Relaxed structures from a DFT study of the reaction SiCl2* → SiCl* + Cl* (decomposition of an adsorbed fragment; the group's Cl moves to a surface Si atom that is bonded to its site) bridging neighbouring atoms of two dimers in one row (Si and Si) on otherwise clean Si(001)-2×1

They can include metastable forms and reference structures, such as a clean host or a free molecule. Learned potentials proposed many of the starting structures, and made any amorphous part.

A slab (Cl2H32Si113), relaxed in r2SCAN+rVV10 with the first 64 atoms held:
147
Lattice="15.3748 0 0 0 15.3748 0 0 0 25" pbc="T T F"
H 1.922 0.789 6
H 5.766 0.789 6
H 9.609 0.789 6
H 13.453 0.789 6
H 1.922 3.055 6
H 5.766 3.055 6
H 9.609 3.055 6
H 13.453 3.055 6
H 1.922 4.633 6
H 5.766 4.633 6
H 9.609 4.633 6
H 13.453 4.633 6
H 1.922 6.899 6
H 5.766 6.899 6
H 9.609 6.899 6
H 13.453 6.899 6
H 1.922 8.476 6
H 5.766 8.476 6
H 9.609 8.476 6
H 13.453 8.476 6
H 1.922 10.742 6
H 5.766 10.742 6
H 9.609 10.742 6
H 13.453 10.742 6
H 1.922 12.32 6
H 5.766 12.32 6
H 9.609 12.32 6
H 13.453 12.32 6
H 1.922 14.586 6
H 5.766 14.586 6
H 9.609 14.586 6
H 13.453 14.586 6
Si 1.922 1.922 6.968
Si 5.766 1.922 6.968
Si 9.609 1.922 6.968
Si 13.453 1.922 6.968
Si 1.922 5.766 6.968
Si 5.766 5.766 6.968
Si 9.609 5.766 6.968
Si 13.453 5.766 6.968
Si 1.922 9.609 6.968
Si 5.766 9.609 6.968
Si 9.609 9.609 6.968
Si 13.453 9.609 6.968
Si 1.922 13.453 6.968
Si 5.766 13.453 6.968
Si 9.609 13.453 6.968
Si 13.453 13.453 6.968
Si 0 1.922 8.327
Si 3.844 1.922 8.327
Si 7.687 1.922 8.327
Si 11.531 1.922 8.327
Si 0 5.766 8.327
Si 3.844 5.766 8.327
Si 7.687 5.766 8.327
Si 11.531 5.766 8.327
Si 0 9.609 8.327
Si 3.844 9.609 8.327
Si 7.687 9.609 8.327
Si 11.531 9.609 8.327
Si 0 13.453 8.327
Si 3.844 13.453 8.327
Si 7.687 13.453 8.327
Si 11.531 13.453 8.327
Si 7.667 -0.001 9.694
Si 15.346 0 9.692
Si 3.867 3.846 9.691
Si 15.314 3.842 9.674
Si 7.625 3.851 9.691
Si 11.529 3.851 9.696
Si 3.896 7.68 9.669
Si 7.66 7.685 9.673
Si 11.599 7.677 9.669
Si 15.36 7.687 9.68
Si 3.863 11.539 9.675
Si 7.652 11.524 9.692
Si 11.578 11.541 9.669
Si 15.329 11.536 9.673
Si 3.907 15.372 9.689
Si 11.563 15.367 9.708
Si 1.89 3.838 10.936
Si 1.95 7.685 10.94
Si 9.639 7.658 10.908
Si 1.902 11.533 10.939
Si 9.634 11.543 10.937
Si 1.947 15.372 10.942
Si 9.565 3.859 10.984
Si 9.605 15.344 10.999
Si 13.425 3.835 11.124
Si 5.773 7.672 11.117
Si 13.48 7.696 11.128
Si 5.739 11.551 11.119
Si 13.454 11.556 11.122
Si 5.744 3.852 11.162
Si 5.796 15.367 11.159
Si 13.462 15.37 11.156
Si 9.705 9.576 12.185
Si 1.915 1.92 12.267
Si 9.58 1.921 12.294
Si 1.91 5.76 12.26
Si 9.521 5.807 12.32
Si 1.94 9.608 12.262
Si 9.606 13.41 12.342
Si 1.918 13.452 12.272
Si 13.483 5.763 12.511
Si 5.726 9.613 12.468
Si 13.501 9.63 12.508
Si 5.759 1.922 12.562
Si 13.448 1.931 12.552
Si 5.757 5.78 12.579
Si 5.772 13.439 12.578
Si 13.43 13.452 12.572
Si 7.825 9.632 13.504
Si 3.727 1.814 13.807
Si 11.415 1.859 13.806
Si 0.101 2.026 13.804
Si 7.777 2.027 13.83
Si 0.104 5.646 13.803
Si 11.457 5.803 13.756
Si 3.716 5.872 13.801
Si 3.748 9.505 13.8
Si 0.125 9.732 13.787
Si 11.518 9.82 13.776
Si 0.098 13.339 13.803
Si 11.399 13.431 13.831
Si 3.733 13.561 13.806
Si 7.753 5.765 13.907
Si 7.773 13.319 13.903
Si 2.839 3.842 14.541
Si 0.973 7.688 14.514
Si 10.64 7.833 14.513
Si 2.859 11.531 14.541
Si 0.984 15.367 14.536
Si 10.454 3.857 14.555
Si 8.671 15.372 14.588
Si 8.314 7.861 14.965
Si 8.574 11.323 14.975
Si 10.893 15.359 15.14
Si 3.186 7.69 15.242
Si 10.976 11.562 15.24
Si 3.208 0 15.265
Si 0.615 3.836 15.271
Si 8.252 3.871 15.269
Si 0.633 11.53 15.267
Si 7.877 9.653 16.543
Cl 5.829 9.712 16.853
Cl 8.787 9.561 18.387

A slab (Cl2H32Si113), relaxed in r2SCAN+rVV10 with the first 64 atoms held:
147
Lattice="15.3748 0 0 0 15.3748 0 0 0 25" pbc="T T F"
H 1.922 0.789 6
H 5.766 0.789 6
H 9.609 0.789 6
H 13.453 0.789 6
H 1.922 3.055 6
H 5.766 3.055 6
H 9.609 3.055 6
H 13.453 3.055 6
H 1.922 4.633 6
H 5.766 4.633 6
H 9.609 4.633 6
H 13.453 4.633 6
H 1.922 6.899 6
H 5.766 6.899 6
H 9.609 6.899 6
H 13.453 6.899 6
H 1.922 8.476 6
H 5.766 8.476 6
H 9.609 8.476 6
H 13.453 8.476 6
H 1.922 10.742 6
H 5.766 10.742 6
H 9.609 10.742 6
H 13.453 10.742 6
H 1.922 12.32 6
H 5.766 12.32 6
H 9.609 12.32 6
H 13.453 12.32 6
H 1.922 14.586 6
H 5.766 14.586 6
H 9.609 14.586 6
H 13.453 14.586 6
Si 1.922 1.922 6.968
Si 5.766 1.922 6.968
Si 9.609 1.922 6.968
Si 13.453 1.922 6.968
Si 1.922 5.766 6.968
Si 5.766 5.766 6.968
Si 9.609 5.766 6.968
Si 13.453 5.766 6.968
Si 1.922 9.609 6.968
Si 5.766 9.609 6.968
Si 9.609 9.609 6.968
Si 13.453 9.609 6.968
Si 1.922 13.453 6.968
Si 5.766 13.453 6.968
Si 9.609 13.453 6.968
Si 13.453 13.453 6.968
Si 0 1.922 8.327
Si 3.844 1.922 8.327
Si 7.687 1.922 8.327
Si 11.531 1.922 8.327
Si 0 5.766 8.327
Si 3.844 5.766 8.327
Si 7.687 5.766 8.327
Si 11.531 5.766 8.327
Si 0 9.609 8.327
Si 3.844 9.609 8.327
Si 7.687 9.609 8.327
Si 11.531 9.609 8.327
Si 0 13.453 8.327
Si 3.844 13.453 8.327
Si 7.687 13.453 8.327
Si 11.531 13.453 8.327
Si 15.314 0.001 9.674
Si 3.908 3.846 9.69
Si 7.667 3.845 9.694
Si 15.345 3.844 9.692
Si 11.563 3.851 9.708
Si 3.862 7.679 9.676
Si 7.651 7.694 9.692
Si 11.577 7.677 9.67
Si 15.329 7.682 9.673
Si 3.896 11.539 9.67
Si 7.662 11.534 9.674
Si 11.598 11.541 9.67
Si 15.361 11.532 9.68
Si 3.867 15.372 9.691
Si 7.625 15.368 9.692
Si 11.529 15.367 9.696
Si 1.89 0.005 10.936
Si 1.947 3.847 10.941
Si 1.901 7.685 10.939
Si 9.633 7.674 10.937
Si 1.951 11.534 10.939
Si 9.64 11.559 10.91
Si 9.605 3.873 10.999
Si 9.565 15.357 10.984
Si 13.425 0.008 11.123
Si 5.738 7.667 11.119
Si 13.454 7.662 11.122
Si 5.774 11.546 11.118
Si 13.48 11.523 11.128
Si 13.463 3.849 11.155
Si 5.796 3.85 11.159
Si 5.744 15.366 11.162
Si 9.705 9.64 12.185
Si 1.914 1.924 12.266
Si 9.579 1.921 12.294
Si 1.918 5.767 12.273
Si 9.605 5.807 12.342
Si 1.941 9.611 12.262
Si 9.523 13.411 12.322
Si 1.912 13.459 12.261
Si 5.726 9.605 12.469
Si 13.502 9.589 12.507
Si 13.482 13.456 12.512
Si 5.759 1.921 12.564
Si 13.446 1.913 12.552
Si 5.772 5.779 12.578
Si 13.429 5.767 12.572
Si 5.759 13.438 12.579
Si 7.825 9.586 13.504
Si 0.1 1.816 13.803
Si 7.777 1.815 13.832
Si 3.726 2.031 13.806
Si 11.413 1.988 13.805
Si 3.734 5.658 13.806
Si 11.398 5.788 13.831
Si 0.098 5.879 13.804
Si 11.519 9.404 13.775
Si 0.126 9.485 13.788
Si 3.748 9.714 13.8
Si 3.718 13.348 13.801
Si 11.459 13.418 13.76
Si 0.104 13.571 13.802
Si 7.774 5.897 13.903
Si 7.755 13.454 13.909
Si 2.839 0.003 14.541
Si 0.983 3.85 14.536
Si 2.859 7.688 14.541
Si 10.643 11.39 14.519
Si 0.973 11.529 14.513
Si 8.673 3.845 14.587
Si 10.452 15.364 14.555
Si 8.572 7.894 14.975
Si 8.315 11.356 14.965
Si 10.895 3.862 15.143
Si 10.975 7.66 15.234
Si 3.186 11.53 15.242
Si 0.614 0.006 15.27
Si 3.206 3.845 15.264
Si 0.634 7.687 15.268
Si 8.252 15.347 15.275
Si 7.877 9.564 16.543
Cl 5.829 9.507 16.854
Cl 8.784 9.655 18.389

A slab (Cl2H34Si113), relaxed in r2SCAN+rVV10 with the first 64 atoms held:
149
Lattice="15.3748 0 0 0 15.3748 0 0 0 25" pbc="T T F"
H 1.922 0.789 6
H 5.766 0.789 6
H 9.609 0.789 6
H 13.453 0.789 6
H 1.922 3.055 6
H 5.766 3.055 6
H 9.609 3.055 6
H 13.453 3.055 6
H 1.922 4.633 6
H 5.766 4.633 6
H 9.609 4.633 6
H 13.453 4.633 6
H 1.922 6.899 6
H 5.766 6.899 6
H 9.609 6.899 6
H 13.453 6.899 6
H 1.922 8.476 6
H 5.766 8.476 6
H 9.609 8.476 6
H 13.453 8.476 6
H 1.922 10.742 6
H 5.766 10.742 6
H 9.609 10.742 6
H 13.453 10.742 6
H 1.922 12.32 6
H 5.766 12.32 6
H 9.609 12.32 6
H 13.453 12.32 6
H 1.922 14.586 6
H 5.766 14.586 6
H 9.609 14.586 6
H 13.453 14.586 6
Si 1.922 1.922 6.968
Si 5.766 1.922 6.968
Si 9.609 1.922 6.968
Si 13.453 1.922 6.968
Si 1.922 5.766 6.968
Si 5.766 5.766 6.968
Si 9.609 5.766 6.968
Si 13.453 5.766 6.968
Si 1.922 9.609 6.968
Si 5.766 9.609 6.968
Si 9.609 9.609 6.968
Si 13.453 9.609 6.968
Si 1.922 13.453 6.968
Si 5.766 13.453 6.968
Si 9.609 13.453 6.968
Si 13.453 13.453 6.968
Si 0 1.922 8.327
Si 3.844 1.922 8.327
Si 7.687 1.922 8.327
Si 11.531 1.922 8.327
Si 0 5.766 8.327
Si 3.844 5.766 8.327
Si 7.687 5.766 8.327
Si 11.531 5.766 8.327
Si 0 9.609 8.327
Si 3.844 9.609 8.327
Si 7.687 9.609 8.327
Si 11.531 9.609 8.327
Si 0 13.453 8.327
Si 3.844 13.453 8.327
Si 7.687 13.453 8.327
Si 11.531 13.453 8.327
Si 15.308 0.001 9.681
Si 3.906 3.846 9.688
Si 7.67 3.846 9.694
Si 15.347 3.844 9.691
Si 11.569 3.851 9.704
Si 3.859 7.681 9.677
Si 7.635 7.686 9.677
Si 11.573 7.674 9.666
Si 15.323 7.683 9.676
Si 3.898 11.539 9.672
Si 7.666 11.535 9.675
Si 11.605 11.542 9.667
Si 15.364 11.534 9.681
Si 3.867 15.372 9.695
Si 7.629 15.37 9.696
Si 11.527 15.368 9.701
Si 1.888 0.004 10.938
Si 1.947 3.845 10.942
Si 1.897 7.688 10.94
Si 9.61 7.656 10.905
Si 1.953 11.537 10.941
Si 9.647 11.556 10.904
Si 9.613 3.863 10.994
Si 9.565 15.346 10.995
Si 13.418 0.006 11.138
Si 5.737 7.675 11.121
Si 13.443 7.673 11.127
Si 13.486 11.537 11.128
Si 5.778 11.551 11.119
Si 5.796 3.847 11.155
Si 13.466 3.847 11.154
Si 5.748 15.364 11.166
Si 9.71 9.607 12.126
Si 1.919 1.923 12.268
Si 9.593 1.916 12.297
Si 1.916 5.768 12.269
Si 9.598 5.802 12.327
Si 1.942 9.613 12.264
Si 9.546 13.405 12.329
Si 1.913 13.46 12.267
Si 5.743 9.613 12.476
Si 13.495 9.604 12.508
Si 13.453 13.457 12.54
Si 5.761 1.922 12.564
Si 13.443 1.92 12.561
Si 5.759 5.777 12.567
Si 13.438 5.769 12.567
Si 5.773 13.436 12.589
Si 7.864 9.613 13.489
Si 11.457 9.601 13.696
Si 0.103 1.818 13.804
Si 7.782 1.817 13.833
Si 3.73 2.031 13.81
Si 11.414 2.019 13.826
Si 3.727 5.661 13.806
Si 11.399 5.728 13.825
Si 0.101 5.88 13.806
Si 0.122 9.498 13.786
Si 3.756 9.723 13.802
Si 3.726 13.35 13.804
Si 11.419 13.394 13.786
Si 0.097 13.572 13.802
Si 7.759 5.87 13.885
Si 7.779 13.437 13.918
Si 2.845 0.002 14.545
Si 0.987 3.85 14.538
Si 2.863 7.698 14.539
Si 0.981 11.537 14.515
Si 10.49 0.008 14.567
Si 8.692 3.839 14.59
Si 10.859 7.724 14.961
Si 8.466 7.89 14.973
Si 8.393 11.349 14.979
Si 10.792 11.455 14.973
Si 10.91 3.866 15.229
Si 3.194 11.535 15.248
Si 0.619 0.006 15.268
Si 3.21 3.847 15.267
Si 0.637 7.696 15.261
Si 8.282 15.35 15.256
H 11.377 7.798 16.359
H 11.349 11.431 16.357
Si 7.839 9.594 16.543
Cl 5.8 9.51 16.883
Cl 8.777 9.61 18.378

A slab (Cl2H32Si113), relaxed in r2SCAN+rVV10 with the first 64 atoms held:
147
Lattice="15.3748 0 0 0 15.3748 0 0 0 25" pbc="T T F"
H 1.922 0.789 6
H 5.766 0.789 6
H 9.609 0.789 6
H 13.453 0.789 6
H 1.922 3.055 6
H 5.766 3.055 6
H 9.609 3.055 6
H 13.453 3.055 6
H 1.922 4.633 6
H 5.766 4.633 6
H 9.609 4.633 6
H 13.453 4.633 6
H 1.922 6.899 6
H 5.766 6.899 6
H 9.609 6.899 6
H 13.453 6.899 6
H 1.922 8.476 6
H 5.766 8.476 6
H 9.609 8.476 6
H 13.453 8.476 6
H 1.922 10.742 6
H 5.766 10.742 6
H 9.609 10.742 6
H 13.453 10.742 6
H 1.922 12.32 6
H 5.766 12.32 6
H 9.609 12.32 6
H 13.453 12.32 6
H 1.922 14.586 6
H 5.766 14.586 6
H 9.609 14.586 6
H 13.453 14.586 6
Si 1.922 1.922 6.968
Si 5.766 1.922 6.968
Si 9.609 1.922 6.968
Si 13.453 1.922 6.968
Si 1.922 5.766 6.968
Si 5.766 5.766 6.968
Si 9.609 5.766 6.968
Si 13.453 5.766 6.968
Si 1.922 9.609 6.968
Si 5.766 9.609 6.968
Si 9.609 9.609 6.968
Si 13.453 9.609 6.968
Si 1.922 13.453 6.968
Si 5.766 13.453 6.968
Si 9.609 13.453 6.968
Si 13.453 13.453 6.968
Si 0 1.922 8.327
Si 3.844 1.922 8.327
Si 7.687 1.922 8.327
Si 11.531 1.922 8.327
Si 0 5.766 8.327
Si 3.844 5.766 8.327
Si 7.687 5.766 8.327
Si 11.531 5.766 8.327
Si 0 9.609 8.327
Si 3.844 9.609 8.327
Si 7.687 9.609 8.327
Si 11.531 9.609 8.327
Si 0 13.453 8.327
Si 3.844 13.453 8.327
Si 7.687 13.453 8.327
Si 11.531 13.453 8.327
Si 15.309 0.001 9.679
Si 3.905 3.845 9.688
Si 7.666 3.847 9.693
Si 15.348 3.844 9.689
Si 11.566 3.851 9.705
Si 3.859 7.68 9.676
Si 7.638 7.686 9.681
Si 11.571 7.674 9.667
Si 15.324 7.683 9.675
Si 3.899 11.54 9.67
Si 7.669 11.535 9.679
Si 11.603 11.542 9.669
Si 15.365 11.534 9.68
Si 3.867 15.372 9.694
Si 7.626 15.37 9.694
Si 11.526 15.367 9.7
Si 1.888 0.004 10.937
Si 1.946 3.845 10.941
Si 1.898 7.688 10.939
Si 9.614 7.661 10.915
Si 1.955 11.536 10.94
Si 9.65 11.563 10.917
Si 9.608 3.866 10.994
Si 9.561 15.348 10.991
Si 13.419 0.006 11.133
Si 5.736 7.673 11.119
Si 13.444 7.671 11.125
Si 13.488 11.536 11.126
Si 5.777 11.553 11.118
Si 5.793 3.845 11.154
Si 13.467 3.845 11.151
Si 5.746 15.363 11.166
Si 9.706 9.612 12.143
Si 1.914 1.923 12.268
Si 9.585 1.918 12.288
Si 1.917 5.768 12.268
Si 9.594 5.806 12.336
Si 1.943 9.612 12.263
Si 9.544 13.413 12.342
Si 1.914 13.46 12.265
Si 5.734 9.614 12.469
Si 13.507 9.602 12.503
Si 13.464 13.458 12.533
Si 5.76 1.92 12.565
Si 13.444 1.917 12.556
Si 5.757 5.774 12.566
Si 13.446 5.766 12.561
Si 5.773 13.437 12.591
Si 7.846 9.615 13.488
Si 11.482 9.596 13.704
Si 0.1 1.815 13.806
Si 7.78 1.808 13.833
Si 3.727 2.031 13.808
Si 11.409 2.006 13.807
Si 3.727 5.659 13.806
Si 11.413 5.703 13.819
Si 0.105 5.879 13.806
Si 0.128 9.494 13.788
Si 3.754 9.722 13.802
Si 3.724 13.349 13.803
Si 11.44 13.401 13.79
Si 0.102 13.572 13.803
Si 7.754 5.868 13.887
Si 7.775 13.443 13.925
Si 2.843 0.002 14.543
Si 0.986 3.847 14.537
Si 2.863 7.696 14.538
Si 0.979 11.535 14.517
Si 8.684 3.832 14.584
Si 10.49 15.373 14.564
Si 10.838 7.706 14.892
Si 10.772 11.462 14.912
Si 8.461 7.889 14.966
Si 8.383 11.351 14.975
Si 10.905 3.846 15.214
Si 3.192 11.534 15.248
Si 0.617 0.005 15.271
Si 3.208 3.845 15.267
Si 0.637 7.693 15.266
Si 8.282 15.349 15.273
Si 7.856 9.592 16.545
Cl 5.817 9.507 16.89
Cl 8.799 9.607 18.376

A slab (Cl2H34Si113), relaxed in r2SCAN+rVV10 with the first 64 atoms held:
149
Lattice="15.3748 0 0 0 15.3748 0 0 0 25" pbc="T T F"
H 1.922 0.789 6
H 5.766 0.789 6
H 9.609 0.789 6
H 13.453 0.789 6
H 1.922 3.055 6
H 5.766 3.055 6
H 9.609 3.055 6
H 13.453 3.055 6
H 1.922 4.633 6
H 5.766 4.633 6
H 9.609 4.633 6
H 13.453 4.633 6
H 1.922 6.899 6
H 5.766 6.899 6
H 9.609 6.899 6
H 13.453 6.899 6
H 1.922 8.476 6
H 5.766 8.476 6
H 9.609 8.476 6
H 13.453 8.476 6
H 1.922 10.742 6
H 5.766 10.742 6
H 9.609 10.742 6
H 13.453 10.742 6
H 1.922 12.32 6
H 5.766 12.32 6
H 9.609 12.32 6
H 13.453 12.32 6
H 1.922 14.586 6
H 5.766 14.586 6
H 9.609 14.586 6
H 13.453 14.586 6
Si 1.922 1.922 6.968
Si 5.766 1.922 6.968
Si 9.609 1.922 6.968
Si 13.453 1.922 6.968
Si 1.922 5.766 6.968
Si 5.766 5.766 6.968
Si 9.609 5.766 6.968
Si 13.453 5.766 6.968
Si 1.922 9.609 6.968
Si 5.766 9.609 6.968
Si 9.609 9.609 6.968
Si 13.453 9.609 6.968
Si 1.922 13.453 6.968
Si 5.766 13.453 6.968
Si 9.609 13.453 6.968
Si 13.453 13.453 6.968
Si 0 1.922 8.327
Si 3.844 1.922 8.327
Si 7.687 1.922 8.327
Si 11.531 1.922 8.327
Si 0 5.766 8.327
Si 3.844 5.766 8.327
Si 7.687 5.766 8.327
Si 11.531 5.766 8.327
Si 0 9.609 8.327
Si 3.844 9.609 8.327
Si 7.687 9.609 8.327
Si 11.531 9.609 8.327
Si 0 13.453 8.327
Si 3.844 13.453 8.327
Si 7.687 13.453 8.327
Si 11.531 13.453 8.327
Si 15.307 0.001 9.681
Si 3.907 3.846 9.689
Si 7.669 3.846 9.695
Si 15.348 3.844 9.69
Si 11.568 3.852 9.705
Si 3.858 7.681 9.678
Si 7.633 7.685 9.676
Si 11.573 7.673 9.665
Si 15.324 7.683 9.675
Si 3.898 11.539 9.672
Si 7.664 11.535 9.674
Si 11.606 11.543 9.666
Si 15.366 11.535 9.68
Si 3.868 15.372 9.696
Si 7.629 15.37 9.697
Si 11.525 15.368 9.702
Si 1.888 0.005 10.938
Si 1.947 3.847 10.942
Si 1.897 7.689 10.942
Si 9.609 7.653 10.9
Si 1.954 11.537 10.941
Si 9.647 11.561 10.9
Si 9.612 3.866 10.997
Si 9.563 15.345 10.999
Si 13.417 0.005 11.139
Si 5.736 7.674 11.122
Si 13.444 7.672 11.125
Si 13.489 11.538 11.125
Si 5.777 11.552 11.12
Si 5.796 3.847 11.158
Si 13.467 3.847 11.152
Si 5.748 15.363 11.169
Si 9.702 9.607 12.113
Si 1.915 1.925 12.267
Si 9.592 1.918 12.298
Si 1.915 5.769 12.271
Si 9.592 5.807 12.332
Si 1.941 9.614 12.265
Si 9.544 13.403 12.334
Si 1.912 13.46 12.267
Si 5.741 9.615 12.474
Si 13.501 9.604 12.501
Si 13.453 13.455 12.539
Si 5.761 1.921 12.568
Si 13.442 1.921 12.56
Si 5.758 5.777 12.571
Si 13.441 5.768 12.564
Si 5.775 13.434 12.594
Si 7.863 9.612 13.483
Si 11.458 9.609 13.674
Si 0.101 1.819 13.805
Si 7.782 1.816 13.837
Si 3.726 2.031 13.808
Si 11.413 2.021 13.825
Si 3.726 5.66 13.809
Si 11.403 5.716 13.822
Si 0.101 5.88 13.808
Si 0.122 9.498 13.788
Si 3.755 9.72 13.802
Si 3.724 13.347 13.804
Si 11.42 13.387 13.788
Si 0.096 13.571 13.803
Si 7.756 5.875 13.895
Si 7.781 13.425 13.928
Si 2.843 0 14.542
Si 0.984 3.849 14.541
Si 2.858 7.697 14.539
Si 0.98 11.537 14.518
Si 10.496 0.005 14.565
Si 8.692 3.84 14.592
Si 10.846 7.725 14.92
Si 8.451 7.902 14.981
Si 8.391 11.33 14.993
Si 10.79 11.446 14.973
Si 10.911 3.863 15.236
Si 3.194 11.532 15.249
Si 0.617 0.005 15.267
Si 3.208 3.845 15.269
Si 0.631 7.696 15.265
Si 8.292 15.346 15.255
H 11.36 11.417 16.351
Si 7.84 9.588 16.584
Cl 11.603 7.843 16.858
Cl 5.79 9.495 16.887
H 8.448 9.595 17.942

A slab (Cl2H32Si113), relaxed in r2SCAN+rVV10 with the first 64 atoms held:
147
Lattice="15.3748 0 0 0 15.3748 0 0 0 25" pbc="T T F"
H 1.922 0.789 6
H 5.766 0.789 6
H 9.609 0.789 6
H 13.453 0.789 6
H 1.922 3.055 6
H 5.766 3.055 6
H 9.609 3.055 6
H 13.453 3.055 6
H 1.922 4.633 6
H 5.766 4.633 6
H 9.609 4.633 6
H 13.453 4.633 6
H 1.922 6.899 6
H 5.766 6.899 6
H 9.609 6.899 6
H 13.453 6.899 6
H 1.922 8.476 6
H 5.766 8.476 6
H 9.609 8.476 6
H 13.453 8.476 6
H 1.922 10.742 6
H 5.766 10.742 6
H 9.609 10.742 6
H 13.453 10.742 6
H 1.922 12.32 6
H 5.766 12.32 6
H 9.609 12.32 6
H 13.453 12.32 6
H 1.922 14.586 6
H 5.766 14.586 6
H 9.609 14.586 6
H 13.453 14.586 6
Si 1.922 1.922 6.968
Si 5.766 1.922 6.968
Si 9.609 1.922 6.968
Si 13.453 1.922 6.968
Si 1.922 5.766 6.968
Si 5.766 5.766 6.968
Si 9.609 5.766 6.968
Si 13.453 5.766 6.968
Si 1.922 9.609 6.968
Si 5.766 9.609 6.968
Si 9.609 9.609 6.968
Si 13.453 9.609 6.968
Si 1.922 13.453 6.968
Si 5.766 13.453 6.968
Si 9.609 13.453 6.968
Si 13.453 13.453 6.968
Si 0 1.922 8.327
Si 3.844 1.922 8.327
Si 7.687 1.922 8.327
Si 11.531 1.922 8.327
Si 0 5.766 8.327
Si 3.844 5.766 8.327
Si 7.687 5.766 8.327
Si 11.531 5.766 8.327
Si 0 9.609 8.327
Si 3.844 9.609 8.327
Si 7.687 9.609 8.327
Si 11.531 9.609 8.327
Si 0 13.453 8.327
Si 3.844 13.453 8.327
Si 7.687 13.453 8.327
Si 11.531 13.453 8.327
Si 15.31 0.002 9.679
Si 3.903 3.844 9.685
Si 7.67 3.845 9.692
Si 11.574 3.849 9.699
Si 15.35 3.844 9.688
Si 3.86 7.683 9.68
Si 7.632 7.687 9.679
Si 11.567 7.677 9.671
Si 15.323 7.684 9.675
Si 3.902 11.536 9.676
Si 7.668 11.533 9.681
Si 11.599 11.539 9.674
Si 15.364 11.534 9.68
Si 3.866 15.373 9.692
Si 7.628 15.371 9.693
Si 11.531 15.37 9.696
Si 1.889 0.005 10.937
Si 1.947 3.847 10.942
Si 1.897 7.69 10.942
Si 9.603 7.66 10.914
Si 1.953 11.537 10.94
Si 9.643 11.553 10.925
Si 9.618 3.858 10.982
Si 9.568 15.356 10.983
Si 13.42 0.009 11.134
Si 5.791 3.841 11.147
Si 13.471 3.846 11.149
Si 5.738 7.68 11.128
Si 13.442 7.672 11.126
Si 5.783 11.544 11.13
Si 13.487 11.536 11.126
Si 5.744 15.367 11.16
Si 9.697 9.602 12.161
Si 1.915 1.925 12.267
Si 9.596 1.919 12.289
Si 1.914 5.769 12.271
Si 9.605 5.792 12.312
Si 1.939 9.615 12.264
Si 9.553 13.421 12.324
Si 1.914 13.46 12.265
Si 5.745 9.611 12.507
Si 13.502 9.604 12.507
Si 13.463 13.46 12.531
Si 5.761 1.921 12.563
Si 13.443 1.922 12.558
Si 5.745 5.769 12.553
Si 13.445 5.765 12.56
Si 5.767 13.442 12.58
Si 7.858 9.597 13.565
Si 11.472 9.6 13.704
Si 0.101 1.818 13.805
Si 7.785 1.811 13.825
Si 3.728 2.033 13.807
Si 11.414 2.027 13.82
Si 3.724 5.66 13.808
Si 11.408 5.703 13.811
Si 7.752 5.839 13.842
Si 0.101 5.879 13.809
Si 0.123 9.496 13.792
Si 3.745 9.722 13.807
Si 3.724 13.35 13.803
Si 11.438 13.412 13.781
Si 0.1 13.573 13.8
Si 7.776 13.468 13.885
Si 2.842 0.004 14.54
Si 0.985 3.849 14.54
Si 2.857 7.695 14.544
Si 0.976 11.537 14.518
Si 10.498 0.017 14.564
Si 8.695 3.829 14.582
Si 10.857 7.698 14.93
Si 10.767 11.477 14.908
Si 8.464 7.799 14.974
Si 8.393 11.42 14.972
Si 10.915 3.863 15.241
Si 3.188 11.537 15.249
Si 0.617 0.006 15.268
Si 3.208 3.845 15.269
Si 0.631 7.693 15.269
Si 8.287 15.353 15.259
Si 7.846 9.581 16.499
Cl 5.775 9.479 16.779
Cl 11.613 7.787 16.866
